Relaxed structures from a DFT study of Re on Rh's site at the 1/2⟨110⟩ 60° dislocation in Rh (Fm-3m)

They can include metastable forms and reference structures, such as a clean host or a free molecule. Learned potentials proposed many of the starting structures, and made any amorphous part.

The defect in the dipole's cell (ReRh629), relaxed in PBEsol with the first 420 atoms held:
630
Lattice="40.6923 0 -0.6684 1.2043 26.2167 0.6924 0 0 8.0214" pbc="T T T"
Rh 19.523 1.009 -0.283
Rh 39.639 9.877 -0.299
Rh 29.058 0.848 -0.168
Rh 24.29 0.858 -0.246
Rh 25.884 3.016 -0.175
Rh 21.156 3.115 -0.21
Rh 22.783 5.244 -0.15
Rh 38.204 7.618 -0.202
Rh 35.098 9.699 -0.171
Rh 36.579 11.949 -0.233
Rh 33.828 0.95 -0.06
Rh 30.61 3.037 -0.112
Rh 35.337 3.162 -0.056
Rh 27.461 5.187 -0.125
Rh 32.133 5.243 -0.098
Rh 36.815 5.379 -0.078
Rh 33.62 7.463 -0.122
Rh 38.6 1.124 0.007
Rh 40.088 3.338 0.003
Rh 2.021 7.829 0.24
Rh 33.509 24.956 0.602
Rh 0.868 5.543 0.703
Rh 35.343 20.712 0.672
Rh 36.815 22.917 0.705
Rh 38.303 25.131 0.701
Rh 2.701 1.299 0.774
Rh 40.088 20.876 0.786
Rh 41.566 23.092 0.764
Rh 7.524 1.367 0.937
Rh 4.237 3.482 0.891
Rh 40.325 14.306 0.942
Rh 38.699 18.637 0.91
Rh 17.13 1.117 1.041
Rh 12.33 1.321 1.006
Rh 9.119 3.534 1.036
Rh 40.47 7.722 1.049
Rh 38.845 12.043 1.031
Rh 37.264 16.377 1.008
Rh 26.672 0.838 1.121
Rh 21.91 0.917 1.071
Rh 23.523 3.05 1.142
Rh 18.78 3.206 1.115
Rh 13.991 3.427 1.091
Rh 5.761 5.64 1.101
Rh 37.373 9.78 1.11
Rh 35.793 14.118 1.095
Rh 31.446 0.884 1.229
Rh 28.246 3.013 1.191
Rh 25.124 5.201 1.198
Rh 29.797 5.202 1.227
Rh 20.435 5.313 1.179
Rh 34.471 5.305 1.249
Rh 15.682 5.508 1.171
Rh 10.679 5.668 1.161
Rh 31.317 7.41 1.23
Rh 35.918 7.533 1.186
Rh 13.092 7.872 1.235
Rh 32.817 9.634 1.207
Rh 34.31 11.87 1.167
Rh 36.211 1.033 1.312
Rh 32.972 3.09 1.255
Rh 37.709 3.246 1.306
Rh 39.172 5.462 1.281
Rh 8.712 7.89 1.279
Rh 14.644 9.988 1.295
Rh 10.167 10.113 1.344
Rh 4.257 7.856 1.431
Rh 5.706 10.07 1.444
Rh 7.198 12.293 1.428
Rh 11.697 12.292 1.371
Rh 13.247 14.443 1.402
Rh 8.709 14.504 1.432
Rh 2.382 25.305 1.436
Rh 2.685 12.212 1.54
Rh 4.172 14.444 1.496
Rh 1.112 16.556 1.548
Rh 5.676 16.668 1.478
Rh 10.244 16.691 1.451
Rh 2.59 18.792 1.498
Rh 7.199 18.879 1.478
Rh 11.812 18.861 1.483
Rh 4.077 21.012 1.474
Rh 13.427 21.012 1.526
Rh 8.749 21.069 1.501
Rh 5.6 23.218 1.488
Rh 7.151 25.407 1.544
Rh 1.209 9.975 1.613
Rh 15.054 23.141 1.586
Rh 10.326 23.24 1.551
Rh 11.919 25.398 1.622
Rh 16.687 25.248 1.658
Rh 31.1 24.913 1.846
Rh 34.413 22.821 1.972
Rh 35.906 25.035 1.999
Rh 0.304 1.219 2.051
Rh 1.797 3.434 2.077
Rh 37.731 20.793 2.1
Rh 39.194 23.009 2.075
Rh 40.692 25.222 2.07
Rh 5.11 1.342 2.204
Rh 40.986 18.722 2.196
Rh 9.931 1.367 2.315
Rh 6.673 3.512 2.323
Rh 3.327 5.594 2.303
Rh 41.111 12.137 2.288
Rh 39.531 16.474 2.272
Rh 36.434 18.532 2.334
Rh 24.29 0.858 2.428
Rh 19.523 1.009 2.391
Rh 14.732 1.227 2.363
Rh 16.392 3.313 2.441
Rh 11.568 3.517 2.406
Rh 39.639 9.877 2.374
Rh 36.579 11.949 2.441
Rh 38.059 14.212 2.351
Rh 35.003 16.28 2.438
Rh 29.058 0.848 2.506
Rh 25.884 3.016 2.499
Rh 21.156 3.115 2.464
Rh 22.783 5.244 2.524
Rh 27.461 5.187 2.549
Rh 18.073 5.403 2.511
Rh 13.223 5.612 2.504
Rh 8.193 5.663 2.482
Rh 38.204 7.618 2.472
Rh 35.098 9.699 2.502
Rh 33.828 0.95 2.613
Rh 30.61 3.037 2.562
Rh 35.337 3.162 2.617
Rh 32.133 5.243 2.576
Rh 36.815 5.379 2.596
Rh 33.62 7.463 2.552
Rh 15.296 7.746 2.563
Rh 10.905 7.923 2.589
Rh 38.6 1.124 2.681
Rh 40.088 3.338 2.677
Rh 6.492 7.859 2.666
Rh 7.936 10.096 2.723
Rh 12.404 10.082 2.652
Rh 9.446 12.31 2.731
Rh 4.946 12.263 2.812
Rh 6.442 14.485 2.795
Rh 10.978 14.492 2.751
Rh 3.393 16.621 2.843
Rh 7.96 16.694 2.798
Rh 12.528 16.655 2.783
Rh 4.893 18.845 2.82
Rh 9.506 18.885 2.816
Rh 1.739 20.95 2.801
Rh 6.413 21.054 2.822
Rh 3.238 23.165 2.794
Rh 4.764 25.371 2.82
Rh 2.021 7.829 2.913
Rh 3.464 10.04 2.855
Rh 1.901 14.385 2.884
Rh 11.086 21.055 2.852
Rh 7.963 23.243 2.859
Rh 12.687 23.206 2.908
Rh 9.538 25.418 2.928
Rh 14.3 25.339 2.979
Rh 35.343 20.712 3.346
Rh 33.509 24.956 3.276
Rh 2.701 1.299 3.447
Rh 0.868 5.543 3.376
Rh 36.815 22.917 3.379
Rh 41.566 23.092 3.438
Rh 38.303 25.131 3.375
Rh 40.088 20.876 3.459
Rh 7.524 1.367 3.611
Rh 4.237 3.482 3.565
Rh 40.325 14.306 3.616
Rh 38.699 18.637 3.584
Rh 21.91 0.917 3.744
Rh 17.13 1.117 3.714
Rh 12.33 1.321 3.679
Rh 9.119 3.534 3.71
Rh 40.47 7.722 3.722
Rh 38.845 12.043 3.705
Rh 37.264 16.377 3.682
Rh 26.672 0.838 3.795
Rh 23.523 3.05 3.816
Rh 18.78 3.206 3.788
Rh 13.991 3.427 3.765
Rh 15.682 5.508 3.845
Rh 5.761 5.64 3.775
Rh 10.679 5.668 3.835
Rh 37.373 9.78 3.784
Rh 34.31 11.87 3.84
Rh 35.793 14.118 3.769
Rh 31.446 0.884 3.903
Rh 28.247 3.013 3.864
Rh 32.972 3.09 3.929
Rh 25.124 5.201 3.871
Rh 29.797 5.202 3.901
Rh 20.435 5.313 3.852
Rh 34.471 5.305 3.923
Rh 31.317 7.41 3.904
Rh 35.918 7.533 3.86
Rh 13.092 7.872 3.909
Rh 32.817 9.634 3.881
Rh 36.211 1.033 3.985
Rh 37.709 3.246 3.98
Rh 39.172 5.462 3.955
Rh 8.712 7.89 3.953
Rh 14.644 9.988 3.969
Rh 10.167 10.113 4.018
Rh 11.697 12.292 4.044
Rh 4.257 7.856 4.105
Rh 5.706 10.07 4.117
Rh 7.198 12.293 4.102
Rh 13.247 14.443 4.076
Rh 8.709 14.504 4.106
Rh 10.244 16.691 4.125
Rh 4.077 21.012 4.148
Rh 2.382 25.305 4.11
Rh 2.685 12.212 4.213
Rh 4.172 14.444 4.17
Rh 1.112 16.556 4.222
Rh 5.676 16.668 4.152
Rh 2.59 18.792 4.172
Rh 7.199 18.879 4.152
Rh 11.812 18.861 4.156
Rh 13.427 21.012 4.2
Rh 8.749 21.069 4.175
Rh 5.6 23.218 4.161
Rh 10.326 23.24 4.225
Rh 7.151 25.407 4.217
Rh 1.209 9.975 4.286
Rh 15.054 23.141 4.26
Rh 16.687 25.248 4.332
Rh 11.919 25.398 4.295
Rh 31.1 24.913 4.519
Rh 34.413 22.821 4.646
Rh 0.304 1.219 4.725
Rh 39.194 23.009 4.749
Rh 35.906 25.035 4.672
Rh 40.692 25.222 4.744
Rh 1.797 3.434 4.751
Rh 37.731 20.793 4.774
Rh 5.11 1.342 4.877
Rh 39.531 16.474 4.946
Rh 40.986 18.722 4.87
Rh 14.732 1.227 5.036
Rh 9.931 1.367 4.989
Rh 6.672 3.512 4.996
Rh 3.327 5.594 4.977
Rh 39.639 9.877 5.048
Rh 41.111 12.137 4.962
Rh 38.059 14.212 5.025
Rh 36.434 18.532 5.008
Rh 24.29 0.858 5.102
Rh 19.523 1.009 5.065
Rh 21.156 3.115 5.138
Rh 16.392 3.313 5.115
Rh 11.568 3.517 5.079
Rh 38.204 7.618 5.146
Rh 36.579 11.949 5.114
Rh 35.003 16.28 5.112
Rh 29.058 0.848 5.18
Rh 25.884 3.016 5.173
Rh 30.61 3.037 5.236
Rh 22.783 5.244 5.198
Rh 27.461 5.187 5.223
Rh 32.133 5.243 5.25
Rh 18.073 5.403 5.184
Rh 13.223 5.612 5.177
Rh 8.193 5.663 5.156
Rh 33.62 7.463 5.226
Rh 15.296 7.746 5.237
Rh 35.098 9.699 5.176
Rh 33.828 0.95 5.287
Rh 35.337 3.162 5.291
Rh 40.088 3.338 5.35
Rh 36.815 5.379 5.27
Rh 6.492 7.859 5.34
Rh 10.905 7.923 5.263
Rh 12.404 10.082 5.325
Rh 38.6 1.124 5.354
Rh 7.936 10.096 5.397
Rh 9.446 12.31 5.404
Rh 10.978 14.492 5.425
Rh 3.464 10.04 5.529
Rh 4.946 12.263 5.486
Rh 6.442 14.485 5.469
Rh 3.393 16.621 5.517
Rh 7.96 16.694 5.472
Rh 12.528 16.655 5.456
Rh 4.893 18.845 5.494
Rh 9.506 18.885 5.49
Rh 1.739 20.95 5.475
Rh 6.413 21.054 5.496
Rh 11.086 21.055 5.526
Rh 3.238 23.165 5.468
Rh 7.963 23.243 5.533
Rh 4.764 25.371 5.494
Rh 2.021 7.829 5.587
Rh 1.901 14.385 5.557
Rh 12.687 23.206 5.582
Rh 9.538 25.418 5.602
Rh 14.3 25.339 5.653
Rh 33.509 24.956 5.95
Rh 0.868 5.543 6.05
Rh 35.343 20.712 6.02
Rh 38.303 25.131 6.049
Rh 2.701 1.299 6.121
Rh 40.088 20.876 6.133
Rh 36.815 22.917 6.052
Rh 41.566 23.092 6.112
Rh 4.237 3.482 6.239
Rh 7.524 1.367 6.284
Rh 40.325 14.306 6.29
Rh 38.699 18.637 6.258
Rh 21.91 0.917 6.418
Rh 17.13 1.117 6.388
Rh 12.33 1.321 6.353
Rh 13.991 3.427 6.438
Rh 9.119 3.534 6.383
Rh 5.761 5.64 6.449
Rh 40.47 7.722 6.396
Rh 38.845 12.043 6.378
Rh 35.793 14.118 6.442
Rh 37.264 16.377 6.356
Rh 26.672 0.838 6.469
Rh 23.523 3.05 6.489
Rh 28.247 3.013 6.538
Rh 18.78 3.206 6.462
Rh 25.124 5.201 6.545
Rh 20.435 5.313 6.526
Rh 15.682 5.508 6.518
Rh 10.679 5.668 6.509
Rh 35.918 7.533 6.533
Rh 37.373 9.78 6.457
Rh 34.31 11.87 6.514
Rh 31.446 0.884 6.576
Rh 32.972 3.09 6.603
Rh 29.797 5.202 6.575
Rh 34.471 5.305 6.596
Rh 39.172 5.462 6.629
Rh 31.317 7.41 6.577
Rh 8.712 7.89 6.627
Rh 13.092 7.872 6.583
Rh 32.817 9.634 6.554
Rh 14.644 9.988 6.643
Rh 36.211 1.033 6.659
Rh 37.709 3.246 6.654
Rh 10.167 10.113 6.691
Rh 11.697 12.292 6.718
Rh 4.257 7.856 6.778
Rh 5.706 10.071 6.791
Rh 7.198 12.293 6.775
Rh 4.172 14.444 6.843
Rh 13.247 14.443 6.75
Rh 8.709 14.504 6.78
Rh 5.676 16.668 6.826
Rh 10.244 16.691 6.799
Rh 2.59 18.792 6.846
Rh 7.199 18.879 6.826
Rh 11.812 18.861 6.83
Rh 4.077 21.012 6.821
Rh 8.749 21.069 6.848
Rh 5.6 23.218 6.835
Rh 2.382 25.305 6.784
Rh 2.685 12.212 6.887
Rh 1.112 16.556 6.895
Rh 13.427 21.012 6.874
Rh 15.054 23.141 6.934
Rh 10.326 23.24 6.898
Rh 7.151 25.407 6.891
Rh 1.209 9.975 6.96
Rh 16.687 25.248 7.006
Rh 11.919 25.398 6.969
Rh 31.1 24.913 7.193
Rh 34.413 22.821 7.319
Rh 35.906 25.035 7.346
Rh 0.304 1.219 7.398
Rh 1.797 3.434 7.424
Rh 37.731 20.793 7.447
Rh 39.194 23.009 7.422
Rh 40.692 25.222 7.417
Rh 40.986 18.722 7.544
Rh 5.11 1.342 7.551
Rh 41.111 12.137 7.635
Rh 39.531 16.474 7.62
Rh 14.732 1.227 7.71
Rh 9.931 1.367 7.662
Rh 6.672 3.512 7.67
Rh 3.327 5.594 7.651
Rh 38.059 14.212 7.698
Rh 36.434 18.532 7.681
Rh 16.392 3.313 7.788
Rh 11.568 3.517 7.753
Rh 8.193 5.663 7.829
Rh 35.003 16.28 7.785
Rh 18.073 5.403 7.858
Rh 13.223 5.612 7.851
Rh 15.296 7.746 7.911
Rh 10.905 7.924 7.936
Rh 6.492 7.859 8.014
Rh 12.404 10.082 7.999
Rh 7.936 10.096 8.07
Rh 9.446 12.31 8.078
Rh 6.442 14.485 8.143
Rh 10.978 14.492 8.1
Rh 7.96 16.694 8.146
Rh 12.528 16.655 8.131
Rh 1.739 20.95 8.149
Rh 3.238 23.165 8.142
Rh 3.464 10.04 8.202
Rh 4.946 12.263 8.16
Rh 1.901 14.385 8.232
Rh 3.393 16.621 8.191
Rh 4.893 18.845 8.168
Rh 9.506 18.885 8.164
Rh 6.413 21.054 8.171
Rh 11.086 21.055 8.2
Rh 7.963 23.243 8.207
Rh 4.764 25.371 8.168
Rh 12.687 23.206 8.256
Rh 14.3 25.339 8.327
Rh 9.538 25.418 8.276
Rh 33.527 14.042 -0.162
Rh 24.398 7.396 -0.107
Rh 29.011 7.377 -0.102
Rh 19.806 7.523 -0.112
Rh 25.967 9.564 -0.076
Rh 30.535 9.587 -0.102
Rh 21.407 9.665 -0.065
Rh 27.5 11.753 -0.053
Rh 32.039 11.81 -0.119
Rh 22.966 11.818 -0.025
Rh 24.511 13.985 0.001
Rh 29.013 13.965 -0.046
Rh 26.042 16.139 0.029
Rh 23.114 18.365 0.126
Rh 27.507 18.359 0.101
Rh 25.53 20.586 0.211
Rh 30.449 20.615 0.273
Rh 27.092 22.72 0.339
Rh 22.221 22.828 0.284
Rh 23.881 24.937 0.369
Rh 28.687 24.889 0.438
Rh 31.972 22.773 0.483
Rh 34.192 18.426 1.138
Rh 22.097 7.447 1.227
Rh 26.704 7.372 1.235
Rh 17.535 7.623 1.224
Rh 31.267 13.99 1.239
Rh 32.747 16.215 1.198
Rh 23.683 9.601 1.268
Rh 28.252 9.561 1.252
Rh 19.14 9.757 1.276
Rh 25.237 11.753 1.306
Rh 29.77 11.77 1.255
Rh 20.702 11.896 1.32
Rh 16.197 12.116 1.342
Rh 26.763 13.946 1.328
Rh 28.289 16.159 1.338
Rh 22.26 14.03 1.368
Rh 17.763 14.252 1.385
Rh 23.811 16.17 1.37
Rh 19.313 16.389 1.439
Rh 14.805 16.589 1.444
Rh 29.725 18.398 1.386
Rh 25.303 18.341 1.468
Rh 20.913 18.506 1.488
Rh 16.403 18.732 1.489
Rh 18.14 20.853 1.538
Rh 28.015 20.589 1.568
Rh 23.001 20.657 1.555
Rh 24.647 22.748 1.643
Rh 19.819 22.941 1.609
Rh 32.882 20.661 1.742
Rh 29.536 22.743 1.725
Rh 26.281 24.89 1.734
Rh 21.479 25.028 1.688
Rh 33.528 14.041 2.511
Rh 24.397 7.394 2.567
Rh 29.013 7.376 2.572
Rh 19.806 7.524 2.561
Rh 25.968 9.559 2.599
Rh 30.535 9.587 2.572
Rh 21.407 9.666 2.609
Rh 16.886 9.867 2.62
Rh 27.504 11.75 2.62
Rh 32.039 11.81 2.555
Rh 29.015 13.959 2.626
Rh 30.514 16.183 2.608
Rh 31.958 18.401 2.621
Rh 22.967 11.815 2.65
Rh 18.446 12.001 2.667
Rh 13.948 12.222 2.691
Rh 24.513 13.967 2.688
Rh 20.012 14.142 2.712
Rh 15.509 14.358 2.731
Rh 26.041 16.143 2.713
Rh 21.572 16.266 2.753
Rh 17.066 16.498 2.776
Rh 23.115 18.379 2.809
Rh 27.502 18.356 2.771
Rh 18.673 18.633 2.826
Rh 14.113 18.809 2.824
Rh 25.528 20.596 2.887
Rh 30.449 20.616 2.947
Rh 20.537 20.747 2.879
Rh 15.776 20.943 2.871
Rh 17.431 23.05 2.935
Rh 27.093 22.723 3.013
Rh 22.223 22.83 2.959
Rh 23.881 24.937 3.043
Rh 19.08 25.139 3.009
Rh 28.686 24.889 3.112
Rh 31.972 22.773 3.156
Rh 34.192 18.426 3.812
Rh 22.097 7.447 3.901
Rh 26.704 7.372 3.907
Rh 17.535 7.624 3.897
Rh 23.683 9.6 3.942
Rh 28.252 9.561 3.927
Rh 19.14 9.757 3.949
Rh 29.77 11.769 3.931
Rh 31.267 13.99 3.914
Rh 32.747 16.215 3.869
Rh 25.237 11.753 3.968
Rh 20.701 11.897 3.997
Rh 16.197 12.116 4.015
Rh 26.763 13.947 3.997
Rh 22.261 14.032 4.032
Rh 28.288 16.158 3.994
Rh 17.763 14.251 4.058
Rh 23.805 16.181 4.106
Rh 19.312 16.387 4.097
Rh 14.806 16.588 4.115
Rh 25.305 18.343 4.129
Rh 29.724 18.398 4.058
Rh 20.913 18.504 4.155
Rh 16.403 18.732 4.163
Rh 28.014 20.591 4.24
Rh 22.999 20.656 4.212
Rh 18.14 20.852 4.213
Rh 24.646 22.748 4.318
Rh 19.82 22.941 4.282
Rh 32.882 20.661 4.416
Rh 29.536 22.743 4.399
Rh 26.281 24.89 4.409
Rh 21.479 25.028 4.36
Rh 24.398 7.395 5.242
Rh 29.011 7.377 5.246
Rh 19.807 7.524 5.234
Rh 30.535 9.587 5.246
Rh 32.039 11.81 5.229
Rh 33.527 14.042 5.185
Rh 25.967 9.564 5.275
Rh 21.407 9.666 5.282
Rh 16.885 9.867 5.293
Rh 22.967 11.82 5.325
Rh 27.5 11.753 5.294
Rh 18.444 12.001 5.341
Rh 29.013 13.964 5.298
Rh 30.51 16.185 5.283
Rh 31.957 18.4 5.295
Rh 13.948 12.222 5.365
Rh 24.509 13.989 5.372
Rh 20.011 14.136 5.386
Rh 15.509 14.358 5.405
Rh 26.035 16.148 5.398
Rh 21.572 16.264 5.439
Rh 27.508 18.363 5.442
Rh 17.069 16.498 5.451
Rh 23.112 18.371 5.497
Rh 18.675 18.628 5.498
Rh 14.114 18.808 5.498
Rh 15.776 20.943 5.545
Rh 25.523 20.588 5.561
Rh 30.448 20.615 5.621
Rh 20.535 20.745 5.551
Rh 22.222 22.828 5.634
Rh 17.431 23.05 5.609
Rh 27.091 22.72 5.687
Rh 23.881 24.936 5.718
Rh 19.081 25.139 5.683
Rh 31.972 22.773 5.83
Rh 28.686 24.889 5.786
Rh 32.748 16.215 6.544
Rh 34.191 18.426 6.486
Rh 22.097 7.448 6.575
Rh 26.704 7.371 6.582
Rh 17.537 7.626 6.571
Rh 23.684 9.605 6.616
Rh 28.251 9.561 6.6
Rh 19.139 9.754 6.623
Rh 25.233 11.767 6.648
Rh 29.769 11.771 6.604
Rh 31.267 13.991 6.587
Rh 20.694 11.881 6.668
Rh 16.197 12.116 6.689
Rh 26.773 13.94 6.67
Rh 22.266 14.05 6.712
Rh 17.764 14.252 6.732
Re 23.814 16.189 6.75
Rh 28.28 16.159 6.677
Rh 29.722 18.396 6.733
Rh 19.322 16.385 6.779
Rh 14.804 16.589 6.79
Rh 25.322 18.322 6.808
Rh 20.908 18.515 6.835
Rh 16.403 18.732 6.837
Rh 22.998 20.642 6.895
Rh 28.014 20.59 6.915
Rh 18.14 20.852 6.886
Rh 24.643 22.738 6.991
Rh 19.82 22.941 6.956
Rh 21.479 25.029 7.034
Rh 32.882 20.661 7.09
Rh 29.537 22.742 7.073
Rh 26.28 24.888 7.082
Rh 16.886 9.867 7.967
Rh 18.445 12 8.016
Rh 13.948 12.222 8.039
Rh 30.51 16.184 7.954
Rh 31.957 18.4 7.968
Rh 20.01 14.135 8.059
Rh 15.509 14.358 8.078
Rh 21.577 16.26 8.089
Rh 17.069 16.497 8.122
Rh 18.674 18.628 8.174
Rh 14.114 18.808 8.171
Rh 20.535 20.745 8.227
Rh 15.776 20.943 8.219
Rh 17.431 23.05 8.282
Rh 19.081 25.139 8.357
